Relaxed crystal structures

Pb15MoS16 (I4/mmm), relaxed in r2SCAN+rVV10:
{"group": "I4/mmm", "cell": {"a": 8.354, "c": 23.603}, "sites": [["Mo", "2a", 0, 0, 0], ["Pb", "2b", 0, 0, 0.5], ["Pb", "4c", 0, 0.5, 0], ["Pb", "16m", 0.2469, 0.2469, 0.1238], ["Pb", "4e", 0, 0, 0.2531], ["Pb", "4d", 0, 0.5, 0.25], ["S", "8h", 0.2237, 0.2237, 0], ["S", "4e", 0, 0, 0.1092], ["S", "4e", 0, 0, 0.3754], ["S", "8g", 0, 0.5, 0.1248], ["S", "8f", 0.25, 0.25, 0.25]]}

KPb14MoS16 (I4/mmm), relaxed in r2SCAN+rVV10:
{"group": "I4/mmm", "cell": {"a": 8.357, "c": 23.655}, "sites": [["Mo", "2a", 0, 0, 0], ["K", "2b", 0, 0, 0.5], ["Pb", "4c", 0, 0.5, 0], ["Pb", "16m", 0.2474, 0.2474, 0.124], ["Pb", "4e", 0, 0, 0.2525], ["Pb", "4d", 0, 0.5, 0.25], ["S", "8h", 0.2197, 0.2197, 0], ["S", "4e", 0, 0, 0.1089], ["S", "4e", 0, 0, 0.3709], ["S", "8g", 0, 0.5, 0.1247], ["S", "8f", 0.25, 0.25, 0.25]]}

KPb12MoS14 (R-3), relaxed in r2SCAN+rVV10:
{"group": "R-3", "cell": {"a": 11.096, "c": 20.361}, "sites": [["Mo", "3a", 0, 0, 0], ["K", "3b", 0, 0, 0.5], ["Pb", "18f", 0.1884, 0.2354, 0.1634], ["Pb", "18f", 0.2874, 0.8568, 0.0003], ["S", "18f", 0.2008, 0.0282, 0.0737], ["S", "18f", 0.2539, 0.06, 0.584], ["S", "6c", 0, 0, 0.2469]]}

KPb12MoS14 (R-3), relaxed in r2SCAN:
{"group": "R-3", "cell": {"a": 11.178, "c": 20.46}, "sites": [["Mo", "3a", 0, 0, 0], ["K", "3b", 0, 0, 0.5], ["Pb", "18f", 0.1853, 0.2342, 0.1625], ["Pb", "18f", 0.2896, 0.8587, 0.0002], ["S", "18f", 0.2001, 0.0282, 0.0731], ["S", "18f", 0.255, 0.0604, 0.584], ["S", "6c", 0, 0, 0.2468]]}

Pb13TcS14 (R-3), relaxed in r2SCAN+rVV10:
{"group": "R-3", "cell": {"a": 11.066, "c": 20.223}, "sites": [["Tc", "3a", 0, 0, 0], ["Pb", "3b", 0, 0, 0.5], ["Pb", "18f", 0.1919, 0.2329, 0.164], ["Pb", "18f", 0.2827, 0.8553, -0.0001], ["S", "18f", 0.1936, 0.0237, 0.0729], ["S", "18f", 0.2432, 0.0585, 0.5836], ["S", "6c", 0, 0, 0.2465]]}

RbPb12MoS14 (R-3), relaxed in r2SCAN+rVV10:
{"group": "R-3", "cell": {"a": 11.151, "c": 20.384}, "sites": [["Mo", "3a", 0, 0, 0], ["Rb", "3b", 0, 0, 0.5], ["Pb", "18f", 0.1868, 0.2332, 0.1631], ["Pb", "18f", 0.2872, 0.8567, 0.0005], ["S", "18f", 0.2006, 0.0282, 0.0731], ["S", "18f", 0.2612, 0.0623, 0.5845], ["S", "6c", 0, 0, 0.2471]]}

NaPb12MoS14 (R-3), relaxed in r2SCAN+rVV10:
{"group": "R-3", "cell": {"a": 11.016, "c": 20.269}, "sites": [["Mo", "3a", 0, 0, 0], ["Na", "3b", 0, 0, 0.5], ["Pb", "18f", 0.1903, 0.2392, 0.1638], ["Pb", "18f", 0.2879, 0.8567, 0.0003], ["S", "18f", 0.202, 0.0296, 0.0743], ["S", "18f", 0.2408, 0.0548, 0.5825], ["S", "6c", 0, 0, 0.247]]}

NaPb12WS14 (R-3), relaxed in r2SCAN+rVV10:
{"group": "R-3", "cell": {"a": 11.013, "c": 20.268}, "sites": [["W", "3a", 0, 0, 0], ["Na", "3b", 0, 0, 0.5], ["Pb", "18f", 0.1906, 0.2388, 0.1639], ["Pb", "18f", 0.2879, 0.8567, 0.0004], ["S", "18f", 0.1987, 0.0277, 0.0737], ["S", "18f", 0.2412, 0.0556, 0.5824], ["S", "6c", 0, 0, 0.2468]]}

KPb12MoS14 (P1), relaxed in r2SCAN+rVV10:
{"group": "P1", "cell": {"a": 9.359, "b": 9.326, "c": 9.318, "alpha": 72.93, "beta": 73.15, "gamma": 72.39}, "sites": [["Mo", "1a", -0.0029, 0.0007, 0.0001], ["K", "1a", 0.3718, 0.2047, 0.9296], ["Pb", "1a", 0.5031, 0.5001, 0.5016], ["Pb", "1a", 0.9353, 0.3477, 0.2065], ["Pb", "1a", 0.2109, 0.9306, 0.35], ["Pb", "1a", 0.6492, 0.7888, 0.0712], ["Pb", "1a", 0.0786, 0.6437, 0.7909], ["Pb", "1a", 0.7943, 0.069, 0.6453], ["Pb", "1a", 0.2859, 0.5733, 0.1412], ["Pb", "1a", 0.1487, 0.2833, 0.5742], ["Pb", "1a", 0.5687, 0.1462, 0.286], ["Pb", "1a", 0.7252, 0.4239, 0.8564], ["Pb", "1a", 0.8574, 0.7136, 0.4308], ["Pb", "1a", 0.4296, 0.8559, 0.7187], ["S", "1a", 0.272, 0.8965, 0.0489], ["S", "1a", 0.0294, 0.2776, 0.9081], ["S", "1a", 0.9, 0.0439, 0.276], ["S", "1a", 0.7257, 0.0982, 0.9497], ["S", "1a", 0.9539, 0.7229, 0.0991], ["S", "1a", 0.0967, 0.954, 0.7256], ["S", "1a", 0.8251, 0.3989, 0.5309], ["S", "1a", 0.5288, 0.831, 0.3953], ["S", "1a", 0.3945, 0.5461, 0.8204], ["S", "1a", 0.1731, 0.6025, 0.4738], ["S", "1a", 0.4792, 0.1825, 0.5903], ["S", "1a", 0.6016, 0.478, 0.1754], ["S", "1a", 0.2392, 0.2438, 0.2623], ["S", "1a", 0.7518, 0.7553, 0.7526]]}
